Relaxed structures: amorphous Si48H29N23 at 2.464 g/cm³

A learned potential made each cell by melting and quenching, and DFT then relaxed it at 0 K.

A cell of the glass, at a fixed density (H37N29Si61), relaxed in r2SCAN+rVV10:
127
Lattice="11.3274 0 0 0 11.3274 0 0 0 11.3274" pbc="T T T"
Si 3.853 8.299 0.133
H 0.094 2.549 0.192
Si 4.223 0.444 0.337
H 0.317 7.976 0.307
Si 2.384 5.766 0.406
N 7.704 10.404 0.411
Si 0.051 5.552 0.587
Si 8.63 0.495 0.732
Si 8.335 3.438 0.734
H 4.952 9.059 0.73
N 7.589 1.822 0.825
Si 9.697 7.279 0.797
H 7.146 7.931 0.857
Si 1.238 8.969 0.916
N 0.291 10.387 0.974
Si 3.131 3.709 1.146
Si 5.419 4.089 1.124
Si 5.873 1.82 1.215
Si 10.663 3.366 1.189
N 3.452 6.984 1.18
H 8.704 6.373 1.459
Si 7.732 9.122 1.516
H 3.619 11.001 1.472
H 1.596 1.272 1.58
N 9.443 8.818 1.762
N 9.467 0.334 2.249
Si 7.296 4.898 2.156
Si 10.403 10.224 2.225
N 1.683 8.442 2.498
H 6.022 6.909 2.675
Si 1.328 2.013 2.822
N 11.023 2.6 2.773
N 2.526 3.282 2.78
H 0.654 5.134 2.75
Si 3.057 7.439 2.806
N 6.77 9.437 2.878
H 8.06 7.053 3.116
H 4.651 4.634 3.167
Si 5.13 1.048 3.38
Si 9.665 1.687 3.433
H 9.77 4.795 3.544
Si 5.885 8.099 3.535
N 4.213 8.471 3.517
N 10.727 7.219 3.567
H 3.921 9.433 3.66
H 7.846 0.325 3.827
Si 7.83 3.378 3.822
Si 3.321 4.453 3.809
Si 11.023 5.529 3.771
N 2.658 6.081 3.822
Si 0.567 8.437 3.82
N 11.17 9.986 3.757
Si 9.085 7.552 4.035
Si 6.683 10.761 3.975
N 1.559 0.875 4.157
H 8.844 8.944 4.443
Si 3.214 0.722 4.606
H 4.956 6.478 4.615
H 6.49 7.99 4.886
Si 0.23 11.25 4.866
N 10.205 0.971 4.963
Si 5.963 2.489 4.972
N 0.465 5.264 5.299
Si 1.831 6.345 5.342
N 1.428 8.028 5.286
Si 7.853 5.109 5.441
N 8.926 6.487 5.401
H 1.006 2.724 5.748
Si 5.66 5.785 5.707
H 3.065 9.893 5.672
Si 4.323 3.925 5.828
H 10.413 8.42 5.924
Si 6.827 10.408 6.249
Si 0.224 3.858 6.287
Si 9.539 1.625 6.439
Si 1.912 9.26 6.389
N 0.63 10.464 6.377
Si 7.223 1.372 6.531
H 2.65 6.097 6.539
N 9.983 3.272 6.644
Si 9.621 7.442 6.689
Si 3.437 0.846 6.892
H 2.147 0.365 7.409
Si 8.625 4.287 7.4
H 0.917 4.317 7.507
Si 6.009 7.14 7.49
Si 7.803 8.658 7.501
Si 5.01 10.663 7.641
Si 3.477 3 7.727
N 10.024 0.654 7.83
Si 11.012 10.595 7.825
H 9.609 5.3 7.874
H 10.192 9.38 7.912
H 7.824 3.213 8.022
N 2.47 8.828 8.001
Si 4.232 8.527 8.188
H 3.008 5.888 8.42
H 0.584 2.097 8.513
Si 6.242 1.044 8.585
Si 10.747 6.819 8.647
Si 7.213 5.802 9.028
Si 1.56 3.051 9.097
H 0.4 7.848 9.099
N 8.158 8.887 9.231
Si 9.132 1.057 9.28
H 8.996 2.5 9.311
N 0.59 10.572 9.332
H 3.147 10.932 9.31
N 7.584 0.316 9.376
Si 2.139 9.875 9.421
Si 4.921 2.702 9.483
H 10.192 3.947 9.582
Si 0.054 4.838 9.692
Si 3.624 5.924 9.765
Si 8.798 7.362 9.905
H 5.357 7.466 9.904
N 4.34 7.676 9.879
H 5.916 9.732 10.025
Si 7.33 10.111 10.094
Si 5.585 4.74 10.225
H 10.124 9.316 10.545
H 8.294 3.868 10.633
H 4.678 10.845 10.624
Si 10.891 10.555 10.735
N 9.836 0.559 10.77
Si 2.981 2.16 10.768
N 2.437 9.161 11.009

A cell of the glass, at a fixed density (H37N29Si61), relaxed in r2SCAN+rVV10:
127
Lattice="11.3274 0 0 0 11.3274 0 0 0 11.3274" pbc="T T T"
H 5.246 1.893 0.095
Si 0.801 6.516 0.103
N 3.086 9.454 0.198
Si 4.758 9.953 0.406
Si 3.691 6.432 0.505
H 7.335 2.794 0.668
H 5.325 4.189 0.675
H 7.307 0.526 0.895
Si 2.183 1.392 0.871
N 2.45 3.086 0.862
H 5.495 8.772 0.945
N 10.724 6.754 1.043
N 0.497 1.029 1.149
Si 10.414 2.086 1.106
Si 7.241 6.686 1.076
N 2.137 6.994 1.069
Si 0.09 10.665 1.095
H 9.312 1.142 1.416
Si 2.363 8.653 1.532
H 10.007 10.505 1.462
Si 8.395 8.711 2.038
Si 7.812 4.585 2.064
N 1.024 9.572 2.09
Si 4.612 0.022 2.189
N 3.015 0.726 2.268
H 5.643 1.07 2.299
Si 5.196 6.42 2.273
Si 2.804 3.611 2.522
H 2.5 5.043 2.576
Si 10.323 7.445 2.586
H 3.36 8.615 2.611
Si 9.904 3.699 2.658
N 4.447 3.302 2.941
H 10.96 4.723 2.861
Si 5.763 4.4 3.194
Si 8.419 6.397 3.36
Si 7.592 10.307 3.505
H 6.842 2.034 3.574
H 4.539 2.512 3.578
N 1.809 2.741 3.668
Si 2.365 1.102 3.821
Si 0.782 9.762 3.776
H 1.343 5.965 3.935
Si 5.337 9.912 3.868
H 10.661 9.634 3.978
N 1.122 0.015 4.267
Si 5.137 7.608 4.314
Si 7.665 1.118 4.427
Si 0.472 7.079 4.359
N 1.536 8.472 4.649
Si 9.432 2.62 4.662
N 3.522 1.134 5.12
Si 0.95 3.189 5.107
H 0.4 4.544 5.119
H 3.103 4.835 5.078
Si 7.246 7.031 5.206
N 10.963 2.089 5.288
H 9.635 8.808 5.334
Si 8.183 9.073 5.295
H 10.062 11.064 5.357
Si 0.021 0.43 5.541
H 5.404 2.952 5.452
Si 5.987 4.325 5.503
N 3.945 7.207 5.565
Si 4.486 11.088 5.626
Si 2.761 8.419 5.841
Si 3.955 5.514 6.082
Si 8.199 3.829 6.258
N 3.26 9.98 6.291
Si 10.724 6.908 6.433
Si 6.462 0.791 6.504
N 1.984 2.994 6.469
Si 3.344 1.979 6.626
Si 8.593 6.029 6.861
H 10.883 8.305 6.89
N 0.734 11.323 7.032
H 4.44 2.8 7.134
Si 7.225 10.057 7.078
H 2.08 7.89 7.189
H 10.021 9.51 7.198
H 0.351 6.223 7.317
Si 2.28 10.769 7.501
N 3.165 5.259 7.633
H 10.926 2.209 7.707
H 0.597 4.693 7.72
Si 1.895 4.065 7.789
Si 9.285 10.6 7.842
N 3.201 0.82 7.908
Si 7.72 2.286 7.976
H 4.615 8.524 7.969
Si 10.994 0.855 8.296
H 5.335 4.246 8.469
H 11.175 9.298 8.544
Si 5.878 9.003 8.591
H 10.615 3.935 8.773
H 5.101 6.433 8.889
N 2.338 9.724 8.897
Si 2.275 7.992 9.03
Si 7.975 5.829 9.143
Si 3.686 6.099 9.052
Si 6.594 3.897 9.174
H 0.735 0.876 9.335
H 1.542 2.343 9.268
N 2.072 3.219 9.283
H 9.128 10.171 9.257
Si 3.918 1.098 9.455
H 4.413 2.47 9.482
Si 9.285 1.613 9.754
Si 11.131 8.9 9.932
Si 5.657 10.926 9.855
N 0.922 7.554 9.99
Si 10.507 4.282 10.195
N 9.384 5.58 10.176
Si 6.792 7.585 10.17
N 9.663 8.397 10.544
Si 2.144 10.41 10.471
N 3.348 5.273 10.562
N 2.709 0.701 10.69
Si 7.73 0.16 10.835
Si 2.146 4.04 10.778
N 0.492 10.175 10.85
N 9.983 2.789 10.894
N 0.65 4.882 10.925
H 4.359 7.43 10.934
Si 8.225 9.227 11.04
Si 6.066 3.128 11.299
Si 9.357 6.862 11.31

A cell of the glass, at a fixed density (H35N29Si59), relaxed in r2SCAN+rVV10:
123
Lattice="11.2246 0 0 0 11.2246 0 0 0 11.2246" pbc="T T T"
Si 11.033 7.588 0.194
N 4.773 10.094 0.166
Si 1.083 0.607 0.318
H 5.077 1.698 0.448
N 10.115 6.085 0.427
Si 4.48 7.265 0.522
Si 8.4 2.092 0.609
H 8.891 0.704 0.713
Si 6.136 2.742 0.659
Si 6.781 7.563 0.732
Si 6.367 10.423 0.838
Si 3.26 9.818 0.978
H 0.365 3.528 1.093
H 3.426 2.716 1.212
N 4.538 5.675 1.175
Si 3.001 5.014 1.398
N 3.206 8.121 1.406
H 10.142 10.283 1.415
N 7.287 6.094 1.553
N 7.057 9.062 1.572
N 0.398 8.161 1.711
H 6.36 0.305 1.799
N 2.909 3.369 1.792
Si 9.014 5.678 1.777
N 5.842 3.505 2.194
Si 5.865 5.235 2.168
Si 9.244 3.424 2.274
Si 1.878 7.586 2.414
N 2.04 5.886 2.516
Si 10.631 9.362 2.477
Si 1.249 0.772 2.683
H 8.203 10.871 2.907
Si 7.868 9.436 3.031
H 5.274 8.397 3.051
N 9.267 8.509 3.072
Si 3.052 10.671 3.112
Si 2.232 2.709 3.243
Si 5.893 2.307 3.462
Si 11.165 3.373 3.521
N 5.46 5.843 3.69
Si 9.499 6.911 3.671
Si 8.095 2.346 3.925
H 5.856 10.482 3.94
Si 1.359 5.137 3.951
Si 4.866 0.351 4.122
N 1.531 8.044 4.08
Si 5.246 7.464 4.184
Si 11.056 10.902 4.16
H 7.135 9.193 4.263
H 5.127 2.88 4.592
H 8.387 6.575 4.61
Si 0.319 6.961 4.787
H 3.936 7.585 4.842
Si 2.11 9.449 4.854
Si 3.116 3.961 5.007
Si 9.126 0.645 5.063
Si 5.285 4.915 5.118
H 6.346 7.707 5.123
H 8.025 10.894 5.295
Si 7.177 3.712 5.5
N 0.724 10.276 5.554
Si 10.783 3.294 5.745
H 9.066 8.982 5.815
H 2.475 6.002 5.919
H 1.946 1.33 5.973
H 3.072 9.269 5.96
H 5.075 8.968 6.104
H 0.072 7.192 6.226
Si 1.766 2.757 6.352
Si 4.866 0.513 6.53
Si 8.91 4.636 6.671
Si 8.111 8.851 6.946
Si 10.172 1.365 6.978
Si 5.963 9.727 6.994
Si 6.212 2.365 7.131
Si 5.487 6.078 7.102
H 1.759 7.982 7.143
Si 2.562 6.751 7.167
Si 0.7 10.875 7.228
H 0.13 4.716 7.313
N 4.19 7.214 7.441
Si 7.75 6.591 7.485
Si 8.455 2.665 7.911
Si 2.918 11.106 7.931
N 1.841 2.919 8.076
H 10.362 7.67 8.105
Si 5.176 4.097 8.248
H 7.4 0.468 8.263
H 3.721 4.049 8.314
Si 1.028 4.403 8.421
N 8.766 9.62 8.36
N 2.034 5.783 8.479
N 5.632 9.212 8.677
N 0.353 9.873 8.66
Si 4.22 8.263 8.786
N 3.028 9.523 8.822
Si 10.191 8.891 8.919
H 10.009 6.071 9.046
H 7.886 6.628 8.97
H 4.904 0.487 9.236
Si 2.636 1.855 9.216
Si 8.183 10.955 9.272
H 3.995 2.345 9.555
H 9.373 0.411 9.794
Si 1.587 9.336 9.774
Si 5.435 10.478 9.826
N 0.163 4.144 9.851
Si 8.436 3.5 10.011
Si 2.327 6.398 10.039
N 3.877 7.218 10.123
Si 6.288 4.321 10.2
Si 10.015 5.13 10.176
N 1.173 7.681 10.32
H 6.317 5.766 10.476
N 7.004 10.769 10.507
N 9.998 8.678 10.611
N 1.768 2.001 10.726
H 7.495 7.674 10.666
H 9.051 8.796 10.956
H 10.916 0.456 11.079
Si 1.197 3.622 11.113
N 2.256 5.034 11.091
N 1.918 10.339 11.179

A cell of the glass, at a fixed density (H37N29Si61), relaxed in r2SCAN+rVV10:
127
Lattice="11.3274 0 0 0 11.3274 0 0 0 11.3274" pbc="T T T"
N 9.044 2.083 0.043
Si 3.412 3.854 0.032
Si 5.31 9.498 0.152
H 0.01 7.854 0.313
N 2.465 7.993 0.259
Si 0.749 2.918 0.71
Si 5.363 2.859 0.743
Si 8.572 6.339 0.825
H 6.504 10.016 0.845
Si 11.099 0.056 0.918
H 11.079 3.964 0.998
N 8.696 4.584 1.03
N 0.861 10.084 1.099
H 7.124 0.866 1.311
N 2.313 3.409 1.292
Si 3.813 8.254 1.406
Si 8.517 1.268 1.488
Si 6.34 6.416 1.543
Si 4.434 0.86 1.611
N 0.369 1.508 1.613
Si 11.216 7.195 1.593
N 9.544 11.227 1.714
H 1.963 6.067 1.896
H 5.591 0.027 1.989
N 0.954 5.99 2.001
N 9.609 6.985 2.077
Si 8.598 4.096 2.65
Si 4.261 6.352 2.605
H 7.032 10.72 2.708
N 8.693 2.382 2.783
H 0.72 5.368 2.763
H 0.307 8.347 2.793
Si 1.15 9.699 2.755
Si 2.877 3.176 2.952
Si 5.248 3.274 3.021
Si 0.662 1.209 3.25
H 6.425 8.412 3.213
Si 3.331 9.437 3.34
H 9.822 4.576 3.381
Si 6.668 5.041 3.376
Si 9.743 10.676 3.353
N 0.141 10.893 3.546
N 8.906 9.218 3.625
Si 7.187 9.604 3.645
N 2.225 1.658 3.659
H 5.846 2.064 3.651
Si 9.288 7.545 3.693
Si 3.43 0.378 3.843
H 2.175 4.205 3.779
H 11.127 3.278 3.915
N 10.991 2.328 4.293
H 10.605 7.411 4.326
Si 9.193 2.032 4.362
H 0.19 5.367 4.544
N 9.049 0.368 4.572
Si 4.306 7.594 4.576
H 4.599 0.789 4.651
Si 7.774 6.257 4.954
N 6.882 10.124 5.24
H 3.627 3.079 5.448
H 10.962 9.027 5.532
N 8.545 3.01 5.601
Si 2.298 7.144 5.618
Si 0.488 2.197 5.926
H 6.055 2.171 5.901
Si 8.322 10.872 5.914
Si 11.196 5.442 6.007
H 0.261 0.745 6.14
Si 9.017 4.651 6.128
Si 2.386 10.777 6.108
Si 6.023 7.103 6.173
H 10.747 6.832 6.338
Si 0.92 8.974 6.279
Si 2.526 3.131 6.462
H 9.249 9.887 6.488
Si 5.679 10.119 6.476
H 5.204 0.197 6.6
Si 7.333 2.285 6.63
H 5.406 5.642 6.664
Si 3.687 8.952 6.717
H 10.827 2.875 6.786
N 7.967 0.759 7.094
Si 1.912 5.297 7.178
Si 2.729 1.152 7.727
N 6.761 9.853 7.832
Si 4.231 5.423 7.948
H 10.247 1.958 8.019
Si 7.095 8.165 8.045
N 7.112 3.216 8.067
H 10.814 10.89 8.091
Si 7.997 4.696 8.208
H 7.119 5.884 8.274
Si 0.378 8.276 8.474
H 4.462 10.229 8.482
Si 7.3 11.3 8.498
Si 3.924 7.639 8.613
Si 9.343 7.898 8.639
N 1.416 1.119 8.887
H 0.976 3.644 8.855
Si 4.398 0.28 9.04
N 10.199 2.218 9.009
N 6.001 0.931 9.059
H 9.737 3.151 9.07
H 4.667 3.073 9.172
Si 0.474 11.049 9.184
Si 6.062 2.624 9.303
Si 0.67 6.08 9.273
N 1.068 9.507 9.577
Si 0.666 2.459 9.674
N 8.841 4.558 9.715
H 5.865 5.027 9.685
N 8.499 11.057 9.702
Si 5.791 7.904 9.921
Si 9.505 1.03 10.144
Si 9.723 6.105 10.083
H 2.774 3.208 10.161
Si 8.897 9.422 10.325
Si 2.599 6.758 10.356
N 10.974 0.327 10.583
Si 5.417 5.848 10.848
N 6.636 3.068 10.871
N 3.672 5.512 10.927
Si 8.266 3.607 11.062
Si 1.877 9.537 11.115
H 10.131 9.466 11.116
Si 3.633 11.059 11.107
H 7.91 8.97 11.321

A cell of the glass, at a fixed density (H37N29Si61), relaxed in r2SCAN+rVV10:
127
Lattice="11.3274 0 0 0 11.3274 0 0 0 11.3274" pbc="T T T"
Si 7.928 10.699 0.057
Si 1.138 2.33 0.443
Si 8.965 2.22 0.476
Si 9.964 5.482 0.74
Si 2.023 4.434 0.786
Si 6.068 6.19 0.83
Si 4.618 1.216 0.913
N 5.707 2.529 0.992
H 3.484 4.277 0.992
N 8.188 0.78 1.062
H 5.956 4.753 1.102
Si 4.035 7.259 1.245
H 5.253 11.317 1.426
Si 1.875 10.301 1.473
H 3.305 10.667 1.529
H 3.414 1.55 1.695
Si 0.649 6.043 1.695
Si 8.134 6.711 1.776
Si 8.392 9.139 1.753
Si 10.002 3.482 2.061
H 7.645 3.603 2.151
Si 1.34 8.166 2.181
Si 6.403 2.942 2.518
Si 10.534 9.128 2.544
Si 0.468 2.112 2.62
Si 7.979 0.543 2.772
H 4.788 4.4 2.784
H 3.229 3.336 3.129
N 7.738 10.18 3.08
Si 0.363 11.115 3.05
H 9.189 1.094 3.402
N 6.652 1.468 3.361
N 8.189 6.008 3.398
Si 4.675 7.698 3.393
N 5.435 3.981 3.452
H 9.944 8.45 3.737
H 4.062 1.588 3.769
Si 8.928 4.471 3.848
H 3.408 5.819 3.795
Si 1.981 3.343 3.91
Si 0.895 5.425 4.01
N 6.301 7.989 4.032
N 5.158 10.58 3.994
N 4.246 6.223 4.216
Si 6.587 9.673 4.248
Si 5.276 0.93 4.252
Si 3.757 9.613 4.33
H 7.921 3.537 4.431
Si 1.548 7.661 4.496
Si 7.387 6.818 4.689
Si 5.224 4.96 4.843
Si 1.826 10.87 4.823
H 9.082 11.279 5.153
H 10.267 9.66 5.311
Si 1.789 1.734 5.55
Si 10.522 4.805 5.469
N 6.596 5.607 5.667
N 8.431 7.649 5.736
Si 11.233 8.671 5.816
N 5.45 1.241 5.925
N 6.838 9.983 5.956
N 4.339 4.163 6.095
Si 10.927 2.462 6.238
H 2.086 5.493 6.221
Si 3.191 8.367 6.171
Si 9.401 0.634 6.415
Si 9.887 6.945 6.42
H 2.855 1.624 6.555
H 8.757 4.717 6.624
Si 5.147 2.764 6.746
Si 6.4 0.073 6.837
Si 7.733 8.803 6.823
Si 3.384 5.419 6.914
Si 1.482 9.832 6.936
Si 7.355 4.799 7.041
N 4.007 7.051 7.028
H 4.314 9.46 7.096
N 6.724 3.252 7.181
H 10.339 11.115 7.211
N 7.916 0.801 7.326
H 1.83 3.062 7.494
H 8.813 9.469 7.572
H 11.239 5.095 7.923
N 6.834 7.861 7.954
N 9.577 6.927 8.122
Si 7.657 2.225 8.226
N 4.314 2.338 8.165
H 1.522 7.861 8.183
Si 5.194 7.372 8.269
N 5.48 11.115 8.312
Si 10.742 2.564 8.549
N 3.099 4.861 8.521
Si 4.194 9.97 8.524
Si 2.849 3.147 8.552
N 9.075 3.087 8.636
N 7.536 5.308 8.753
H 5.32 6.063 8.9
Si 8.008 6.955 8.864
Si 2.062 10.911 8.921
Si 10.79 6.035 8.99
H 10.265 9.148 9.036
H 0.28 3.639 9.097
Si 5.147 1.226 9.191
N 4.5 8.503 9.373
N 6.651 1.898 9.607
Si 1.212 7.388 9.572
Si 8.614 4.344 9.718
Si 2.873 5.863 9.869
Si 2.532 1.561 10.159
H 5.455 4.108 10.238
H 8.139 7.48 10.229
H 8.885 10.694 10.239
N 9.931 5.28 10.309
Si 10.916 8.834 10.331
Si 10.767 1.356 10.54
N 4.164 1.113 10.582
H 1.965 4.754 10.578
H 4.096 6.004 10.649
H 6.292 6.222 10.695
Si 6.354 3.109 10.839
Si 0.717 10.701 10.838
H 6.588 10.763 10.789
N 7.985 3.555 11.101
H 6.411 8.626 11.095
Si 4.928 8.741 11.063
H 9.97 8.084 11.194
H 4.544 10.149 11.219

A cell of the glass, at a fixed density (H37N29Si61), relaxed in r2SCAN+rVV10:
127
Lattice="11.3274 0 0 0 11.3274 0 0 0 11.3274" pbc="T T T"
Si 5.658 0.403 0.127
H 10.798 1.588 0.201
H 6.215 4.246 0.189
Si 11.181 4.842 0.218
Si 4.708 7.47 0.178
Si 2.854 3.319 0.348
H 10.104 3.797 0.331
H 0.62 2.664 0.521
Si 1.298 9.326 0.615
N 1.435 11.085 0.662
Si 8.111 1.663 0.823
H 7.523 2.991 0.753
N 9.998 10.687 0.79
Si 2.55 7.325 0.914
H 7.741 9.277 0.859
N 4.188 0.598 1.037
Si 11.262 0.519 1.066
N 1.449 2.693 1.104
N 6.942 0.472 1.248
Si 6.509 5.076 1.404
N 5.586 8.076 1.543
N 3.956 3.289 1.643
H 9.171 1.576 1.816
Si 9.114 7.459 1.803
H 0.344 9.12 1.918
H 3.758 9.858 1.989
Si 10.001 9.543 2.053
Si 4.111 1.733 2.35
H 9.235 3.421 2.262
Si 6.865 7.214 2.358
Si 4.454 4.689 2.547
Si 0.54 5.049 2.489
N 0.005 1.098 2.665
Si 4.826 9.125 2.665
Si 1.241 2.295 2.753
Si 6.623 0.306 2.928
Si 8.209 4.287 2.886
Si 2.499 6.23 2.93
N 2.665 1.521 3.269
N 5.534 1.6 3.266
Si 9.898 5.922 3.339
H 6.767 6.039 3.373
N 6.055 10.11 3.423
H 7.885 0.585 3.619
N 0.708 3.65 3.595
N 9.983 10.28 3.622
H 4.216 8.264 3.685
H 2.547 10.242 3.719
Si 10.807 0.368 4.08
N 4.868 4.075 4.142
Si 7.049 8.781 4.105
N 7.649 3.266 4.234
Si 2.434 0.235 4.367
Si 5.977 2.806 4.397
H 9.786 1.426 4.739
H 4.843 6.608 4.725
Si 9.291 9.05 4.714
H 7.395 6.235 4.92
Si 1.864 7.567 4.851
Si 10.821 7.295 4.955
N 0.845 0.296 5.1
H 4.253 9.073 5.205
Si 0.717 3.967 5.304
Si 4.479 5.289 5.322
H 6.422 8.454 5.4
N 3.684 0.381 5.496
Si 8.714 2.656 5.453
H 7.488 11.225 5.645
N 5.871 2.081 5.993
H 0.818 2.67 6.032
Si 2.259 5.518 5.974
H 3.393 2.909 6.125
Si 4.38 10.239 6.059
Si 9.896 4.494 6.151
Si 7.916 5.76 6.227
Si 7.278 1.144 6.429
Si 4.227 1.729 6.418
H 5.777 10.536 6.395
Si 0.643 11.032 6.728
H 1.097 9.637 6.763
H 6.259 8.147 6.906
H 8.284 7.017 6.967
Si 9.427 9.435 6.967
N 10.291 10.961 6.999
Si 5.839 5.106 7.139
Si 10.751 7.358 7.315
N 3.44 9.975 7.444
H 9.868 0.39 7.529
Si 5.491 7.282 7.82
N 1.45 0.651 7.927
N 7.511 0.638 8.051
N 4.131 1.261 8.06
H 10.483 1.822 8.218
Si 3.539 8.446 8.23
H 6.354 9.643 8.227
Si 2.341 5.294 8.325
Si 10.092 5.255 8.312
Si 7.686 10.232 8.278
Si 2.999 11.326 8.382
Si 1.497 7.442 8.497
Si 0.519 1.861 8.817
H 7.521 3.064 8.821
Si 4.504 4.465 8.893
Si 0.592 4.177 9.322
Si 7.38 1.712 9.402
Si 4.432 2.235 9.44
H 10.752 9.336 9.394
H 10.564 11.206 9.662
Si 8.364 5.723 9.87
N 8.321 9.934 9.858
Si 6.458 7.138 9.956
N 3.171 10.758 10.012
H 5.012 5.115 10.12
H 0.531 1.305 10.155
N 5.853 1.641 10.242
Si 0.161 8.333 10.182
Si 4.256 9.378 10.234
N 8.594 1.277 10.545
N 3.035 2.081 10.482
Si 9.394 11.067 10.514
H 8.113 4.458 10.597
N 5.712 10.2 10.696
Si 7.117 9.203 10.859
H 2.821 4.675 11.116
Si 9.996 6.798 11.109
Si 2.834 0.512 11.285
H 1.694 6.588 11.258
